Relaxed crystal structures

CaZn(CO3)2 (R-3), relaxed in r2SCAN+rVV10:
{"group": "R-3", "cell": {"a": 4.801, "c": 15.879}, "sites": [["Ca", "3a", 0, 0, 0], ["Zn", "3b", 0, 0, 0.5], ["C", "6c", 0, 0, 0.2424], ["O", "18f", 0.2528, -0.0277, 0.2438]]}

CaC2O4 (P42/mnm), relaxed in r2SCAN+rVV10:
{"group": "P4_2/mnm", "cell": {"a": 5.365, "c": 6.038}, "sites": [["Ca", "2b", 0, 0, 0.5], ["C", "4f", 0.103, 0.103, 0], ["O", "8j", 0.1816, 0.1816, 0.1828]]}

CaCO3 (Pmmn), relaxed in r2SCAN+rVV10:
{"group": "Pmmn", "origin": 2, "cell": {"a": 4.884, "b": 4.923, "c": 4.285}, "sites": [["Ca", "2a", 0.25, 0.25, 0.8901], ["C", "2b", 0.25, 0.75, 0.5092], ["O", "2b", 0.25, 0.75, 0.8118], ["O", "4e", 0.25, 0.5224, 0.3661]]}

CaCO3 (P-1), relaxed in r2SCAN+rVV10:
{"group": "P-1", "cell": {"a": 3.831, "b": 4.983, "c": 6.429, "alpha": 96.68, "beta": 105.75, "gamma": 90.12}, "sites": [["Ca", "2i", 0.109, 0.8112, 0.255], ["C", "2i", 0.5107, 0.3019, 0.2531], ["O", "2i", 0.6309, 0.5465, 0.2958], ["O", "2i", 0.6811, 0.1123, 0.3561], ["O", "2i", 0.2041, 0.2389, 0.1122]]}

CaCO3 (P-1), no spin, relaxed in r2SCAN+rVV10:
{"group": "P-1", "cell": {"a": 6.429, "b": 3.831, "c": 4.983, "alpha": 90.12, "beta": 96.68, "gamma": 105.75}, "sites": [["Ca", "2i", 0.245, 0.391, 0.6888], ["C", "2i", 0.2469, 0.9893, 0.1981], ["O", "2i", 0.1439, 0.8189, 0.3877], ["O", "2i", 0.2043, 0.8691, 0.9536], ["O", "2i", 0.3878, 0.2958, 0.2612]]}

CaCO3 (P21/m), relaxed in r2SCAN+rVV10:
{"group": "P2_1/m", "cell": {"a": 4.06, "b": 4.899, "c": 6.143, "beta": 111.27}, "sites": [["Ca", "2e", 0.3365, 0.25, 0.7253], ["C", "2e", 0.2541, 0.25, 0.2491], ["O", "2e", 0.448, 0.25, 0.1244], ["O", "4f", 0.172, 0.0228, 0.3204]]}
